Relaxed structures from a DFT study of Cl substituting for Cu at the coincidence interface of Al-terminated θ-CuAl2(001) with Ti(0001)

They can include metastable forms and reference structures, such as a clean host or a free molecule. Learned potentials proposed many of the starting structures, and made any amorphous part.

A periodic cell (Al60ClCu29Ti60), relaxed in r2SCAN with the first 33 atoms held:
150
Lattice="6.0007 6.0007 0 -12.0015 6.0007 0 -1.7239 -0.3663 21.6312" pbc="T T T"
Cu -4.832 5.656 0.276
Al -7.832 8.625 0.277
Al -4.163 10.399 0.41
Al -1.536 2.36 0.466
Ti 0.922 6.165 18.392
Ti -7.492 8.605 18.368
Ti -3.84 4.972 18.502
Ti -0.301 1.353 18.566
Ti -6.139 2.636 18.611
Ti 3.599 5.186 18.623
Ti -8.747 3.722 18.656
Ti -0.957 4.064 18.813
Ti -9.323 6.45 18.86
Ti -4.796 7.582 18.874
Ti 1.766 3.114 19.14
Ti -6.548 5.341 19.232
Ti -2.065 6.854 19.246
Ti -3.009 1.9 19.301
Ti -5.499 10.45 19.293
Cu -2.578 4.207 20.701
Cu 0.561 7.338 20.675
Cu -8.02 9.751 20.707
Al -4.906 3.702 20.839
Cu -11.01 6.674 20.825
Al 1.985 5.353 20.946
Al -6.831 7.6 20.859
Al -1.377 0.163 21.082
Al -0.518 2.738 21.098
Al -9.131 5.097 21.092
Al -7.426 2.849 21.201
Al -4.099 6.186 21.247
Cu -3.94 8.69 21.194
Al -0.828 5.589 21.53
Cu -3.816 7.791 1.3
Cu -6.886 10.854 1.278
Cu -1.001 4.816 1.388
Cu 2.053 7.725 1.38
Cu -10.025 7.76 1.383
Cu -6.723 4.508 1.478
Al -7.889 6.673 2.363
Al -5.972 8.672 2.409
Al 0.049 2.767 2.627
Al -2.988 3.776 2.578
Al 3 3.798 2.552
Al -10.835 5.681 2.642
Al 1.066 5.723 2.647
Al -1.946 6.785 2.587
Al 4.123 6.767 2.617
Al -2.83 9.725 2.588
Al -4.88 5.757 2.715
Al 0.042 8.59 2.707
Cu -6.92 10.697 3.665
Cu -3.896 1.744 3.784
Cu -6.919 4.763 3.824
Cu -0.961 4.766 3.778
Cu -9.905 7.715 3.764
Cu -3.965 7.807 3.756
Al 0.001 0.774 4.897
Al 2.996 5.642 4.889
Al -3.026 5.755 4.938
Al -7.907 8.679 4.928
Al -4.912 9.793 4.908
Al -1.86 2.718 4.953
Al -4.843 3.802 4.975
Al 1.096 3.801 4.966
Al -8.96 5.679 4.96
Al -5.989 6.824 5.006
Al 0.027 6.824 4.987
Al -1.891 8.702 4.985
Cu -6.963 10.71 6.065
Cu -3.882 1.729 6.17
Cu -6.865 4.729 6.202
Cu -0.972 4.801 6.16
Cu -9.984 7.716 6.156
Cu -3.978 7.83 6.209
Al -1.806 0.729 7.11
Al -10.884 5.58 7.157
Al -1.974 6.91 7.21
Al -5.857 2.658 7.328
Al -0.013 2.782 7.301
Al 3.03 3.683 7.331
Al -3.066 3.922 7.271
Al 1.187 5.645 7.268
Al -7.918 6.734 7.307
Al -6.04 8.68 7.289
Al -2.871 9.746 7.342
Al -4.984 5.882 7.424
Cu -1.023 5.085 8.549
Cu -6.961 10.654 8.543
Cu -3.57 1.686 8.573
Cu -10.116 7.643 8.603
Cu -6.903 4.477 8.679
Al -0.886 1.307 9.563
Al -1.373 8.059 9.609
Al -3.469 5.885 9.686
Al -7.977 8.561 9.701
Al -2.291 3.474 9.845
Al 0.625 3.665 9.824
Al 3.043 5.233 9.755
Al -11.114 5.425 9.797
Al -8.597 5.87 9.757
Al 0.696 6.442 9.8
Al -6.027 6.576 9.847
Al -4.973 3.297 9.937
Cl -4.116 9.185 10.153
Ti -10.385 7.566 11.341
Ti -3.252 1.389 11.383
Ti -1.409 5.591 11.359
Ti -6.94 4.346 11.566
Ti -5.92 9.047 11.705
Ti -12.816 5.84 11.791
Ti -2.925 8.058 11.829
Ti 1.315 5.03 12.025
Ti -7.676 7.053 11.976
Ti -0.896 2.664 12.125
Ti -3.542 4.003 12.125
Ti -9.696 4.862 12.108
Ti 0.009 7.633 12.144
Ti -8.481 9.594 12.293
Ti -4.876 6.157 12.357
Ti -0.966 4.542 14.036
Ti -9.448 6.867 14.025
Ti -3.156 2.228 14.101
Ti 1.453 3.335 14.099
Ti -5.618 3.415 14.064
Ti 3.75 5.678 14.053
Ti -2.063 6.973 14.064
Ti -4.554 8.141 14.1
Ti -5.717 10.602 14.059
Ti -6.852 5.763 14.198
Ti -8.357 3.617 14.259
Ti -0.104 1.218 14.495
Ti 1.136 6.089 14.48
Ti -7.212 8.388 14.482
Ti -3.586 4.897 14.722
Ti -0.289 7.565 16.09
Ti -8.69 9.921 16.141
Ti -9.852 5.057 16.237
Ti -1.466 2.762 16.358
Ti -5.096 6.364 16.369
Ti -3.02 0.608 16.52
Ti -6.68 4.178 16.585
Ti 0.726 4.216 16.631
Ti -7.737 6.615 16.638
Ti -10.237 7.71 16.607
Ti -5.422 9.003 16.621
Ti -4.159 3.014 16.698
Ti -12.514 5.414 16.672
Ti -1.742 5.431 16.66
Ti -2.922 7.896 16.705

A periodic cell (Al60ClCu29Ti60), relaxed in r2SCAN with the first 33 atoms held:
150
Lattice="6.0007 6.0007 0 -12.0015 6.0007 0 -1.7239 -0.3663 21.6312" pbc="T T T"
Cu -4.832 5.656 0.276
Al -7.832 8.625 0.277
Al -4.163 10.399 0.41
Al -1.536 2.36 0.466
Ti 0.922 6.165 18.392
Ti -7.492 8.605 18.368
Ti -3.84 4.972 18.502
Ti -0.301 1.353 18.566
Ti -6.139 2.636 18.611
Ti 3.599 5.186 18.623
Ti -8.747 3.722 18.656
Ti -0.957 4.064 18.813
Ti -9.323 6.45 18.86
Ti -4.796 7.582 18.874
Ti 1.766 3.114 19.14
Ti -6.548 5.341 19.232
Ti -2.065 6.854 19.246
Ti -3.009 1.9 19.301
Ti -5.499 10.45 19.293
Cu -2.578 4.207 20.701
Cu 0.561 7.338 20.675
Cu -8.02 9.751 20.707
Al -4.906 3.702 20.839
Cu -11.01 6.674 20.825
Al 1.985 5.353 20.946
Al -6.831 7.6 20.859
Al -1.377 0.163 21.082
Al -0.518 2.738 21.098
Al -9.131 5.097 21.092
Al -7.426 2.849 21.201
Al -4.099 6.186 21.247
Cu -3.94 8.69 21.194
Al -0.828 5.589 21.53
Cu -3.808 7.833 1.286
Cu -6.868 10.885 1.282
Cu -0.991 4.834 1.385
Cu -10.008 7.807 1.401
Cu 2.016 7.82 1.375
Cu -6.698 4.542 1.482
Al -7.881 6.707 2.361
Al -5.964 8.727 2.408
Al 3.011 3.862 2.547
Al -2.991 3.841 2.58
Al -10.803 5.733 2.64
Al 1.071 5.78 2.634
Al -1.939 6.816 2.556
Al 4.093 6.793 2.607
Al -2.803 9.788 2.582
Al 0.047 2.794 2.651
Al -4.88 5.831 2.714
Al 0.027 8.64 2.736
Cu -3.942 7.891 3.722
Cu -6.896 10.768 3.675
Cu -3.898 1.809 3.784
Cu -6.899 4.846 3.842
Cu -0.944 4.813 3.777
Cu -9.895 7.794 3.797
Al 0.029 0.867 4.902
Al 2.983 5.704 4.886
Al -3.01 5.799 4.905
Al -7.899 8.772 4.941
Al -4.86 9.929 4.898
Al -1.86 2.78 4.956
Al 1.11 3.842 5.007
Al -4.867 3.875 5.008
Al -8.882 5.849 5.01
Al -5.997 6.935 4.973
Al 0.035 6.865 4.962
Al -1.826 8.797 4.958
Cu -3.928 7.906 6.104
Cu -6.96 10.805 6.069
Cu -3.945 1.811 6.17
Cu -0.95 4.846 6.172
Cu -6.863 4.859 6.279
Cu -9.918 7.794 6.267
Al -1.822 0.874 7.041
Al -1.854 7.025 7.097
Al -3.026 10.035 7.092
Al -3.033 3.925 7.248
Al 1.195 5.671 7.26
Al -11.008 5.848 7.263
Al -4.871 5.958 7.281
Al -5.954 8.862 7.289
Al 0.075 2.837 7.371
Al -5.872 2.85 7.447
Al 3.135 3.704 7.36
Al -7.834 6.883 7.517
Cu -3.758 8.087 8.54
Cu -3.658 1.665 8.565
Cu -1.158 5.145 8.564
Cu -6.913 10.973 8.551
Cu -6.549 4.972 8.904
Al -1.029 1.254 9.537
Al -8.65 4.127 9.685
Al 2.882 5.144 9.683
Al -3.575 5.755 9.655
Al -5.791 7.173 9.748
Al -1.468 7.764 9.656
Al -2.421 3.411 9.847
Al 0.629 6.34 9.836
Al -7.773 8.915 9.804
Al -5.217 9.789 9.822
Al 0.33 3.643 9.896
Al -5.097 3.145 10.042
Cl -9.995 6.432 10.155
Ti -3.331 1.254 11.399
Ti -1.55 5.529 11.391
Ti -7.932 6.609 11.405
Ti -3.408 8.101 11.42
Ti -6.923 11.514 11.544
Ti -7.096 4.003 11.751
Ti -10.639 7.889 11.868
Ti 1.27 4.912 12.016
Ti -6.176 8.622 12.05
Ti -1.127 2.487 12.098
Ti -9.862 4.782 12.117
Ti -3.621 3.914 12.157
Ti -5.023 6.069 12.203
Ti 0.033 7.49 12.217
Ti -8.546 9.408 12.439
Ti -2.118 7 13.897
Ti -1.008 4.511 13.998
Ti 3.726 5.66 13.978
Ti -6.906 5.779 14.015
Ti -9.39 6.837 14.041
Ti -3.215 2.197 14.137
Ti -5.657 3.4 14.098
Ti -5.787 10.535 14.056
Ti 1.43 3.289 14.205
Ti -4.543 8.086 14.155
Ti -8.391 3.606 14.297
Ti -0.088 1.14 14.425
Ti 1.126 6.03 14.482
Ti -7.19 8.34 14.637
Ti -3.612 4.904 14.688
Ti -0.325 7.545 16.064
Ti -9.891 5.045 16.221
Ti -8.707 9.916 16.17
Ti -1.463 2.733 16.319
Ti -5.141 6.332 16.375
Ti -3.032 0.589 16.504
Ti -6.691 4.156 16.57
Ti -1.763 5.4 16.62
Ti -7.755 6.564 16.628
Ti -10.241 7.687 16.631
Ti -4.164 2.998 16.711
Ti 0.706 4.202 16.662
Ti -12.527 5.401 16.665
Ti -2.936 7.859 16.685
Ti -5.399 8.995 16.671

A periodic cell (Al60Cu30Ti60), relaxed in r2SCAN with the first 33 atoms held:
150
Lattice="6.0007 6.0007 0 -12.0015 6.0007 0 -1.7239 -0.3663 21.6312" pbc="T T T"
Cu -4.832 5.656 0.276
Al -7.832 8.625 0.277
Al -4.163 10.399 0.41
Al -1.536 2.36 0.466
Ti 0.922 6.165 18.392
Ti -7.492 8.605 18.368
Ti -3.84 4.972 18.502
Ti -0.301 1.353 18.566
Ti -6.139 2.636 18.611
Ti 3.599 5.186 18.623
Ti -8.747 3.722 18.656
Ti -0.957 4.064 18.813
Ti -9.323 6.45 18.86
Ti -4.796 7.582 18.874
Ti 1.766 3.114 19.14
Ti -6.548 5.341 19.232
Ti -2.065 6.854 19.246
Ti -3.009 1.9 19.301
Ti -5.499 10.45 19.293
Cu -2.578 4.207 20.701
Cu 0.561 7.338 20.675
Cu -8.02 9.751 20.707
Al -4.906 3.702 20.839
Cu -11.01 6.674 20.825
Al 1.985 5.353 20.946
Al -6.831 7.6 20.859
Al -1.377 0.163 21.082
Al -0.518 2.738 21.098
Al -9.131 5.097 21.092
Al -7.426 2.849 21.201
Al -4.099 6.186 21.247
Cu -3.94 8.69 21.194
Al -0.828 5.589 21.53
Cu -3.807 7.839 1.288
Cu -6.849 10.898 1.296
Cu -0.964 4.843 1.387
Cu -9.992 7.822 1.416
Cu 2.034 7.816 1.383
Cu -6.699 4.553 1.491
Al -7.876 6.709 2.37
Al -5.962 8.734 2.432
Al -1.887 0.804 2.627
Al -2.975 3.855 2.576
Al 3.056 3.874 2.574
Al 1.109 5.781 2.648
Al -1.928 6.831 2.554
Al -2.8 9.8 2.592
Al 0.059 2.796 2.66
Al -10.786 5.753 2.654
Al -4.873 5.834 2.721
Al 0.048 8.662 2.749
Cu -3.93 7.893 3.725
Cu -6.86 10.793 3.707
Cu -3.879 1.83 3.793
Cu -0.929 4.831 3.771
Cu -9.869 7.807 3.817
Cu -6.893 4.858 3.867
Al 3.042 5.747 4.932
Al -2.997 5.816 4.91
Al -4.835 9.934 4.906
Al 0.069 0.879 4.971
Al -1.841 2.791 4.957
Al -4.866 3.895 5.035
Al 1.136 3.887 4.987
Al -5.99 6.937 4.984
Al 0.055 6.89 4.962
Al -7.861 8.806 4.954
Al -1.818 8.799 4.962
Al -8.862 5.869 5.057
Cu -3.935 7.894 6.119
Cu -6.891 10.844 6.113
Cu -3.911 1.842 6.178
Cu -0.938 4.887 6.155
Cu -6.877 4.869 6.334
Cu -9.89 7.837 6.253
Al -1.847 7.037 7.134
Al -3.049 10.001 7.058
Al -1.821 0.89 7.184
Al 0.022 2.868 7.322
Al 3.106 3.808 7.329
Al -3.004 3.955 7.266
Al 1.188 5.74 7.266
Al -4.883 5.939 7.295
Al -6.01 8.803 7.3
Al -5.853 2.881 7.497
Al -10.948 5.894 7.46
Al -7.983 6.688 7.853
Cu -3.727 1.757 8.563
Cu -1.081 5.121 8.56
Cu -3.761 8.154 8.561
Cu -6.937 10.885 8.551
Cu -10.012 7.886 8.749
Cu -6.476 4.936 9.094
Al -0.495 1.167 9.574
Al 2.973 5.368 9.595
Al -3.502 5.727 9.593
Al -1.452 7.923 9.636
Al -8.823 4.382 9.664
Al -5.781 7.256 9.671
Al -2.217 3.291 9.807
Al 0.532 3.691 9.844
Al 0.66 6.407 9.847
Al -7.966 8.93 9.887
Al -5.277 9.887 9.953
Al -5.009 3.196 10.149
Ti -7.963 6.504 11.183
Ti -1.444 5.543 11.348
Ti -3.239 1.285 11.429
Ti -10.383 7.714 11.443
Ti -3.473 8.047 11.373
Ti -6.928 11.463 11.597
Ti -7.231 3.885 11.744
Ti 1.42 4.913 11.985
Ti -5.125 5.919 11.979
Ti -0.895 2.457 12.086
Ti -6.227 8.463 12.076
Ti -3.406 3.929 12.175
Ti -9.852 4.713 12.188
Ti 0.092 7.49 12.234
Ti -8.488 9.376 12.555
Ti -6.943 5.765 13.929
Ti -9.423 6.826 13.946
Ti -2.098 6.984 13.875
Ti -1.014 4.511 13.983
Ti 3.736 5.646 14.017
Ti -3.153 2.219 14.13
Ti 1.399 3.248 14.129
Ti -5.629 3.414 14.061
Ti -4.563 7.994 14.126
Ti -5.815 10.454 14.081
Ti -8.395 3.557 14.336
Ti -0.081 1.083 14.451
Ti 1.141 6.026 14.465
Ti -3.635 4.929 14.686
Ti -7.21 8.294 14.71
Ti -0.319 7.548 16.046
Ti -9.903 5.049 16.186
Ti -8.723 9.909 16.167
Ti -1.453 2.723 16.33
Ti -5.155 6.313 16.403
Ti -3.036 0.593 16.51
Ti -6.681 4.142 16.545
Ti 0.705 4.195 16.636
Ti -1.758 5.394 16.617
Ti -7.763 6.526 16.636
Ti -10.238 7.68 16.598
Ti -4.157 3.007 16.693
Ti -12.535 5.378 16.68
Ti -2.936 7.841 16.675
Ti -5.389 8.982 16.668

A periodic cell (Al60ClCu29Ti60), relaxed in r2SCAN with the first 33 atoms held:
150
Lattice="6.0007 6.0007 0 -12.0015 6.0007 0 -1.7239 -0.3663 21.6312" pbc="T T T"
Cu -4.832 5.656 0.276
Al -7.832 8.625 0.277
Al -4.163 10.399 0.41
Al -1.536 2.36 0.466
Ti 0.922 6.165 18.392
Ti -7.492 8.605 18.368
Ti -3.84 4.972 18.502
Ti -0.301 1.353 18.566
Ti -6.139 2.636 18.611
Ti 3.599 5.186 18.623
Ti -8.747 3.722 18.656
Ti -0.957 4.064 18.813
Ti -9.323 6.45 18.86
Ti -4.796 7.582 18.874
Ti 1.766 3.114 19.14
Ti -6.548 5.341 19.232
Ti -2.065 6.854 19.246
Ti -3.009 1.9 19.301
Ti -5.499 10.45 19.293
Cu -2.578 4.207 20.701
Cu 0.561 7.338 20.675
Cu -8.02 9.751 20.707
Al -4.906 3.702 20.839
Cu -11.01 6.674 20.825
Al 1.985 5.353 20.946
Al -6.831 7.6 20.859
Al -1.377 0.163 21.082
Al -0.518 2.738 21.098
Al -9.131 5.097 21.092
Al -7.426 2.849 21.201
Al -4.099 6.186 21.247
Cu -3.94 8.69 21.194
Al -0.828 5.589 21.53
Cu -3.823 7.805 1.284
Cu -6.884 10.867 1.295
Cu -1.027 4.838 1.38
Cu -10.023 7.793 1.382
Cu 2.031 7.773 1.378
Cu -6.738 4.514 1.48
Al -7.907 6.683 2.346
Al -5.988 8.693 2.414
Al 3.007 3.858 2.542
Al 0.038 2.796 2.626
Al -3.008 3.811 2.582
Al -10.834 5.719 2.64
Al 1.058 5.761 2.637
Al -1.956 6.806 2.576
Al 4.104 6.779 2.623
Al -2.856 9.746 2.595
Al -4.923 5.772 2.715
Al 0.028 8.612 2.714
Cu -9.913 7.785 3.75
Cu -3.99 7.816 3.718
Cu -6.904 10.742 3.705
Cu -3.903 1.774 3.785
Cu -6.964 4.793 3.833
Cu -0.969 4.796 3.769
Al 0.012 0.83 4.921
Al 1.107 3.888 4.943
Al -3.057 5.747 4.902
Al 3.039 5.697 4.93
Al -7.912 8.768 4.947
Al -4.911 9.82 4.91
Al -1.871 2.751 4.965
Al -4.903 3.82 4.988
Al -9.005 5.766 4.963
Al -6.056 6.858 4.987
Al 0.025 6.862 4.973
Al -1.922 8.717 4.958
Cu -4.013 7.787 6.127
Cu -9.975 7.859 6.144
Cu -3.904 1.771 6.171
Cu -6.976 4.756 6.21
Cu -0.98 4.856 6.15
Cu -6.886 10.762 6.156
Al -1.967 6.956 7.13
Al -1.817 0.731 7.2
Al -3.14 9.893 7.161
Al -0.042 2.843 7.258
Al -3.052 3.927 7.261
Al 1.228 5.658 7.258
Al -10.993 5.878 7.308
Al -7.987 6.83 7.319
Al -6.042 8.741 7.332
Al -5.892 2.732 7.367
Al 3.19 3.743 7.395
Al -5.01 5.777 7.365
Cu -1.038 5.176 8.549
Cu -3.622 1.731 8.552
Cu -7.042 4.622 8.646
Cu -10.168 7.826 8.634
Cu -4.078 7.81 8.611
Al -0.648 1.348 9.566
Al -1.382 7.831 9.608
Al 3.188 5.239 9.685
Al -2.243 3.422 9.801
Al 0.584 3.756 9.786
Al -3.458 5.756 9.755
Al -8.75 6.17 9.823
Al 0.781 6.412 9.821
Al -6.071 6.695 9.794
Al -8.008 8.698 9.778
Al -3.204 9.663 9.784
Al -5.02 3.312 9.949
Cl -5.412 10.854 10.198
Ti -3.188 1.354 11.339
Ti -1.317 5.521 11.377
Ti -7.128 4.334 11.45
Ti -10.322 7.976 11.505
Ti -5.639 8.921 11.533
Ti -3.012 7.939 11.73
Ti -12.736 5.89 11.867
Ti 1.44 5.004 12
Ti -7.603 7.143 12.014
Ti -0.921 2.638 12.118
Ti -3.515 3.999 12.094
Ti 0.034 7.648 12.139
Ti -9.754 4.921 12.16
Ti -4.973 6.111 12.339
Ti -8.271 9.679 12.378
Ti -5.633 3.41 14.045
Ti -2.059 6.966 14.042
Ti -3.172 2.238 14.069
Ti 1.531 3.362 14.102
Ti -0.95 4.527 14.051
Ti 3.773 5.738 14.076
Ti -9.412 6.878 14.056
Ti -4.574 8.1 14.091
Ti -5.756 10.551 14.097
Ti -8.388 3.572 14.219
Ti -6.906 5.708 14.195
Ti -0.04 1.218 14.48
Ti 1.134 6.096 14.452
Ti -7.196 8.319 14.576
Ti -3.592 4.901 14.681
Ti -0.287 7.555 16.072
Ti -9.843 5.051 16.201
Ti -8.664 9.934 16.157
Ti -1.458 2.752 16.333
Ti -5.098 6.351 16.356
Ti -3.023 0.615 16.529
Ti -6.68 4.155 16.577
Ti 0.732 4.222 16.626
Ti -1.744 5.419 16.643
Ti -10.215 7.716 16.62
Ti -5.407 9 16.632
Ti -4.158 3.016 16.679
Ti -12.498 5.423 16.694
Ti -7.725 6.577 16.677
Ti -2.919 7.885 16.697

A periodic cell (Al60ClCu29Ti60), relaxed in r2SCAN with the first 33 atoms held:
150
Lattice="6.0007 6.0007 0 -12.0015 6.0007 0 -1.7239 -0.3663 21.6312" pbc="T T T"
Cu -4.832 5.656 0.276
Al -7.832 8.625 0.277
Al -4.163 10.399 0.41
Al -1.536 2.36 0.466
Ti 0.922 6.165 18.392
Ti -7.492 8.605 18.368
Ti -3.84 4.972 18.502
Ti -0.301 1.353 18.566
Ti -6.139 2.636 18.611
Ti 3.599 5.186 18.623
Ti -8.747 3.722 18.656
Ti -0.957 4.064 18.813
Ti -9.323 6.45 18.86
Ti -4.796 7.582 18.874
Ti 1.766 3.114 19.14
Ti -6.548 5.341 19.232
Ti -2.065 6.854 19.246
Ti -3.009 1.9 19.301
Ti -5.499 10.45 19.293
Cu -2.578 4.207 20.701
Cu 0.561 7.338 20.675
Cu -8.02 9.751 20.707
Al -4.906 3.702 20.839
Cu -11.01 6.674 20.825
Al 1.985 5.353 20.946
Al -6.831 7.6 20.859
Al -1.377 0.163 21.082
Al -0.518 2.738 21.098
Al -9.131 5.097 21.092
Al -7.426 2.849 21.201
Al -4.099 6.186 21.247
Cu -3.94 8.69 21.194
Al -0.828 5.589 21.53
Cu -3.795 7.837 1.282
Cu -6.828 10.883 1.299
Cu -0.93 4.837 1.389
Cu -9.985 7.83 1.39
Cu 2.043 7.835 1.378
Cu -6.681 4.545 1.489
Al -7.86 6.708 2.354
Al -5.943 8.72 2.426
Al -1.909 6.824 2.545
Al 0.068 2.793 2.646
Al -2.946 3.858 2.58
Al 3.083 3.899 2.555
Al -10.752 5.752 2.648
Al 1.135 5.8 2.639
Al 4.123 6.78 2.603
Al -2.774 9.787 2.569
Al -4.851 5.827 2.713
Al 0.066 8.654 2.752
Cu -3.898 7.886 3.716
Cu -6.809 10.783 3.715
Cu -3.842 1.83 3.786
Cu -0.894 4.838 3.775
Cu -9.835 7.838 3.757
Cu -6.874 4.852 3.856
Al 0.097 0.904 4.901
Al -1.803 2.792 4.949
Al 1.187 3.923 4.95
Al -2.974 5.785 4.904
Al 3.107 5.754 4.929
Al -7.801 8.808 4.932
Al -4.762 9.924 4.922
Al -4.842 3.877 5.031
Al -8.863 5.854 4.996
Al -5.941 6.923 4.978
Al 0.103 6.912 4.978
Al -1.805 8.822 4.976
Cu -3.862 7.874 6.098
Cu -6.787 10.839 6.127
Cu -3.841 1.834 6.177
Cu -0.884 4.872 6.152
Cu -9.856 7.921 6.165
Cu -6.87 4.863 6.309
Al -1.722 0.86 7.138
Al -1.758 7.033 7.071
Al -10.772 5.898 7.2
Al 0.088 2.874 7.298
Al -2.954 3.94 7.273
Al 3.255 3.857 7.319
Al 1.274 5.734 7.262
Al -4.854 5.892 7.264
Al -7.805 6.983 7.346
Al -5.808 8.847 7.343
Al -2.902 9.925 7.309
Al -5.77 2.897 7.497
Cu -3.664 7.883 8.519
Cu -3.587 1.718 8.564
Cu -1.019 5.181 8.553
Cu -6.631 10.911 8.634
Cu -9.853 7.984 8.67
Al -0.637 1.268 9.57
Al 3.114 5.267 9.652
Al -3.494 5.59 9.655
Al -5.721 7.166 9.657
Al -1.46 7.76 9.651
Al -2.183 3.333 9.819
Al 0.559 3.734 9.812
Al -10.333 5.949 9.844
Al 0.781 6.411 9.845
Al -7.73 8.891 9.797
Cl -7.036 5.059 9.941
Al -4.773 9.545 9.927
Al -4.941 3.121 10.165
Ti -1.294 5.493 11.334
Ti -3.112 1.233 11.431
Ti -8.074 6.645 11.421
Ti -3.476 7.69 11.5
Ti -6.651 11.44 11.513
Ti -10.428 7.954 11.571
Ti -7.568 3.713 11.826
Ti -5.338 5.707 11.941
Ti 1.436 4.958 12.003
Ti -0.908 2.525 12.095
Ti -6.123 8.409 12.061
Ti -3.335 4.017 12.161
Ti 0.128 7.556 12.216
Ti -9.944 4.647 12.311
Ti -8.424 9.438 12.438
Ti -2.053 6.951 13.941
Ti -1.03 4.487 14.016
Ti -7.048 5.708 13.976
Ti 3.734 5.666 13.973
Ti -9.484 6.822 14.005
Ti -3.196 2.249 14.111
Ti 1.422 3.29 14.138
Ti -5.702 3.429 14.068
Ti -4.604 7.894 14.149
Ti -5.849 10.422 14.125
Ti -0.107 1.099 14.425
Ti -8.473 3.498 14.456
Ti 1.121 6.055 14.471
Ti -3.698 4.962 14.674
Ti -7.266 8.263 14.653
Ti -0.318 7.544 16.076
Ti -9.937 5.054 16.24
Ti -8.714 9.916 16.151
Ti -1.461 2.715 16.335
Ti -5.19 6.295 16.435
Ti -3.044 0.595 16.496
Ti -6.698 4.134 16.563
Ti 0.702 4.208 16.639
Ti -1.778 5.379 16.611
Ti -10.258 7.699 16.605
Ti -4.16 3.014 16.685
Ti -12.55 5.39 16.678
Ti -7.789 6.531 16.65
Ti -2.959 7.807 16.697
Ti -5.424 8.966 16.658

A periodic cell (Al60ClCu29Ti60), relaxed in r2SCAN with the first 33 atoms held:
150
Lattice="6.0007 6.0007 0 -12.0015 6.0007 0 -1.7239 -0.3663 21.6312" pbc="T T T"
Cu -4.832 5.656 0.276
Al -7.832 8.625 0.277
Al -4.163 10.399 0.41
Al -1.536 2.36 0.466
Ti 0.922 6.165 18.392
Ti -7.492 8.605 18.368
Ti -3.84 4.972 18.502
Ti -0.301 1.353 18.566
Ti -6.139 2.636 18.611
Ti 3.599 5.186 18.623
Ti -8.747 3.722 18.656
Ti -0.957 4.064 18.813
Ti -9.323 6.45 18.86
Ti -4.796 7.582 18.874
Ti 1.766 3.114 19.14
Ti -6.548 5.341 19.232
Ti -2.065 6.854 19.246
Ti -3.009 1.9 19.301
Ti -5.499 10.45 19.293
Cu -2.578 4.207 20.701
Cu 0.561 7.338 20.675
Cu -8.02 9.751 20.707
Al -4.906 3.702 20.839
Cu -11.01 6.674 20.825
Al 1.985 5.353 20.946
Al -6.831 7.6 20.859
Al -1.377 0.163 21.082
Al -0.518 2.738 21.098
Al -9.131 5.097 21.092
Al -7.426 2.849 21.201
Al -4.099 6.186 21.247
Cu -3.94 8.69 21.194
Al -0.828 5.589 21.53
Cu -3.792 7.762 1.319
Cu -6.84 10.803 1.313
Cu -0.963 4.773 1.378
Cu 2.141 7.62 1.381
Cu -9.967 7.727 1.387
Cu -6.712 4.482 1.478
Al -7.829 6.628 2.391
Al -5.929 8.62 2.46
Al 0.116 2.711 2.604
Al -2.954 3.724 2.583
Al 3.087 3.76 2.6
Al 1.122 5.654 2.625
Al -1.894 6.74 2.597
Al 4.201 6.711 2.639
Al -2.797 9.685 2.603
Al -10.782 5.641 2.674
Al -4.834 5.699 2.717
Al 0.114 8.557 2.671
Cu -0.904 4.697 3.743
Cu -6.826 10.655 3.738
Cu -9.83 7.663 3.763
Cu -3.893 7.744 3.78
Cu 2.149 7.663 3.762
Cu -6.861 4.698 3.855
Al -1.791 2.623 4.916
Al 1.18 3.743 4.917
Al 3.103 5.569 4.93
Al -7.799 8.634 4.943
Al 0.096 0.715 4.97
Al -4.809 3.718 4.964
Al -8.876 5.646 5.004
Al -2.937 5.652 4.962
Al 0.057 6.733 4.979
Al -5.912 6.765 5.009
Al -1.822 8.667 5.003
Al -4.818 9.744 4.979
Cu -3.848 1.611 6.114
Cu -0.889 4.684 6.131
Cu -9.851 7.679 6.15
Cu -3.879 7.753 6.214
Cu -6.824 10.656 6.178
Cu -6.816 4.685 6.259
Al -1.799 0.651 7.217
Al 0.082 2.682 7.192
Al -3.012 3.69 7.155
Al -1.816 6.862 7.167
Al 1.24 5.519 7.254
Al -4.806 5.747 7.333
Al -5.825 2.577 7.387
Al 3.191 3.672 7.353
Al -10.813 5.648 7.39
Al -7.781 6.761 7.363
Al -5.879 8.699 7.444
Al -2.817 9.748 7.46
Cu -3.7 1.583 8.515
Cu -9.944 7.67 8.563
Cu -6.646 4.66 8.733
Cu -3.838 7.728 8.747
Cu -6.8 10.733 8.741
Cl -1.502 5.297 9.033
Al -0.43 1.291 9.46
Al -1.561 8.43 9.644
Al 1.01 3.637 9.659
Al -8.711 5.783 9.74
Al -4.623 9.976 9.671
Al 3.135 5.439 9.767
Al 0.597 6.408 9.814
Al -6.101 7.024 9.819
Al -8.118 8.743 9.814
Al -2.377 3.176 9.883
Al -4.149 5.443 9.933
Al -5.034 3 10.031
Ti -1.769 5.679 11.401
Ti -10.356 7.584 11.383
Ti -6.846 4.475 11.516
Ti -12.507 5.782 11.65
Ti -3.356 8.143 11.565
Ti -3.36 1.239 11.662
Ti -6.049 9.082 11.812
Ti -0.868 2.635 12.03
Ti 1.003 4.957 11.964
Ti -7.803 7.075 11.969
Ti -3.635 3.948 12.128
Ti -9.724 4.861 12.15
Ti -0.121 7.586 12.158
Ti -8.628 9.724 12.299
Ti -4.939 6.248 12.46
Ti -5.645 3.448 14.039
Ti -1.001 4.599 13.986
Ti 3.794 5.739 13.969
Ti -9.501 6.87 14.05
Ti -2.175 7.043 13.953
Ti 1.416 3.343 14.13
Ti -5.73 10.626 14.101
Ti -3.156 2.296 14.2
Ti -6.919 5.798 14.2
Ti -4.585 8.207 14.158
Ti -8.368 3.647 14.276
Ti -0.131 1.245 14.421
Ti 1.196 6.098 14.401
Ti -7.268 8.421 14.483
Ti -3.589 4.916 14.727
Ti -0.316 7.581 16.024
Ti -8.707 9.963 16.118
Ti -9.857 5.068 16.266
Ti -1.462 2.785 16.361
Ti -5.119 6.377 16.352
Ti -3.028 0.626 16.521
Ti -6.687 4.188 16.588
Ti 0.717 4.255 16.623
Ti -7.747 6.633 16.645
Ti -10.258 7.735 16.612
Ti -5.444 9.021 16.646
Ti -4.173 3.02 16.718
Ti -12.523 5.446 16.663
Ti -1.746 5.452 16.657
Ti -2.935 7.899 16.7
